Relaxed crystal structures

IrIn2 (Fm-3m), relaxed in PBE:
{"group": "Fm-3m", "cell": {"a": 6.417}, "sites": [["Ir", "4a", 0, 0, 0], ["In", "8c", 0.25, 0.25, 0.25]]}

RuIn2 (Fm-3m), relaxed in PBE:
{"group": "Fm-3m", "cell": {"a": 6.39}, "sites": [["Ru", "4a", 0, 0, 0], ["In", "8c", 0.25, 0.25, 0.25]]}

Au2Al (Fm-3m), relaxed in r2SCAN+rVV10:
{"group": "Fm-3m", "cell": {"a": 6.013}, "sites": [["Au", "8c", 0.25, 0.25, 0.25], ["Al", "4a", 0, 0, 0]]}

Pt2Al (Fm-3m), relaxed in r2SCAN+rVV10:
{"group": "Fm-3m", "cell": {"a": 5.756}, "sites": [["Pt", "8c", 0.25, 0.25, 0.25], ["Al", "4a", 0, 0, 0]]}

Pt2Pb (I4/mmm), relaxed in r2SCAN+rVV10:
{"group": "I4/mmm", "cell": {"a": 3.882, "c": 8.094}, "sites": [["Pb", "2a", 0, 0, 0], ["Pt", "4d", 0, 0.5, 0.25]]}

RhBi2 (Fm-3m), relaxed in PBE:
{"group": "Fm-3m", "cell": {"a": 6.737}, "sites": [["Rh", "4a", 0, 0, 0], ["Bi", "8c", 0.25, 0.25, 0.25]]}

LaSb2 (I4/mmm), relaxed in PBE:
{"group": "I4/mmm", "cell": {"a": 4.616, "c": 9.733}, "sites": [["La", "2a", 0, 0, 0], ["Sb", "4d", 0, 0.5, 0.25]]}

LaTe2 (I4/mmm), relaxed in PBE:
{"group": "I4/mmm", "cell": {"a": 5.158, "c": 8.41}, "sites": [["La", "2a", 0, 0, 0], ["Te", "4d", 0, 0.5, 0.25]]}

LaSb2 (I4/mmm), relaxed in r2SCAN+rVV10:
{"group": "I4/mmm", "cell": {"a": 4.583, "c": 9.68}, "sites": [["La", "2a", 0, 0, 0], ["Sb", "4d", 0, 0.5, 0.25]]}
